Relaxed structures: R-3m KNdS2(0001) on P63/mmc InSe(0001)

2 cells of KNdS2(0001) on 2 of InSe(0001), with [11-20] along [11-20]; the film is strained by −3.5% and −3.5% in the plane and +3.2% along its normal. The learned potential PET-MAD placed the film on the substrate, for up to three pairs of terminations. DFT then relaxed up to 6 Å on each side of the interface, with the rest of the substrate held and the rest of the film rigid, and the same atoms of each slab alone.

The interface (12 In, 6 K, 6 Nd, 12 S and 12 Se atoms), relaxed in r2SCAN+rVV10:
48
Lattice="4.0256 0 0 0 6.9726 0 0 0 60.48" pbc="T T F"
Se 0.006 2.33 6.799
Se 2.019 5.816 6.799
In 2.019 1.17 8.068
In 0.006 4.656 8.068
In 2.013 1.162 10.866
In 0 4.648 10.866
Se 0 2.324 12.134
Se 2.013 5.81 12.134
Se 2.013 1.162 15.263
Se 0 4.648 15.263
In 0 2.324 16.53
In 2.013 5.81 16.53
In 0 2.324 19.321
In 2.013 5.81 19.321
Se 2.013 1.162 20.589
Se 0 4.648 20.589
Se 0 2.324 23.718
Se 2.013 5.81 23.718
In 2.013 1.166 24.979
In 0 4.644 24.976
In 2.021 1.189 27.762
In 0.012 4.617 27.76
Se 2.025 5.812 29.017
Se 0.009 2.319 29.071
K 0.026 6.872 31.695
S 2.041 1.077 33.546
S 0.029 4.574 33.572
Nd 0.028 2.261 35.127
Nd 2.041 5.715 35.168
S 2.041 3.391 36.758
S 0.029 6.909 36.764
K 2.042 1.081 38.896
K 0.029 4.568 38.896
S 0.028 2.244 41.04
S 2.041 5.731 41.04
Nd 2.042 3.406 42.659
Nd 0.029 6.893 42.659
S 2.042 1.081 44.281
S 0.029 4.568 44.281
K 0.029 2.244 46.421
K 2.042 5.73 46.421
S 2.041 3.423 48.522
S 0.029 6.872 48.524
Nd 2.042 1.095 50.162
Nd 0.028 4.555 50.212
S 0.031 2.236 51.821
S 2.042 5.736 51.868
K 0.032 6.919 53.688

The strained slab of R-3m KNdS2(0001) alone (6 K, 6 Nd and 12 S atoms), relaxed in r2SCAN+rVV10:
24
Lattice="4.0256 0 0 0 6.9726 0 0 0 35.84" pbc="T T F"
K 0.033 6.861 6.982
S 2.046 1.073 8.782
S 0.033 4.572 8.822
Nd 0.033 2.26 10.383
Nd 2.045 5.712 10.429
S 2.045 3.385 12.005
S 0.032 6.909 12.011
K 2.045 1.078 14.156
K 0.032 4.565 14.156
S 0.031 2.241 16.3
S 2.044 5.728 16.3
Nd 2.045 3.404 17.919
Nd 0.032 6.89 17.919
S 2.045 1.078 19.541
S 0.032 4.565 19.541
K 0.032 2.241 21.681
K 2.045 5.727 21.681
S 2.044 3.42 23.782
S 0.032 6.869 23.784
Nd 2.045 1.092 25.422
Nd 0.03 4.552 25.472
S 0.034 2.233 27.081
S 2.045 5.733 27.128
K 0.035 6.916 28.948
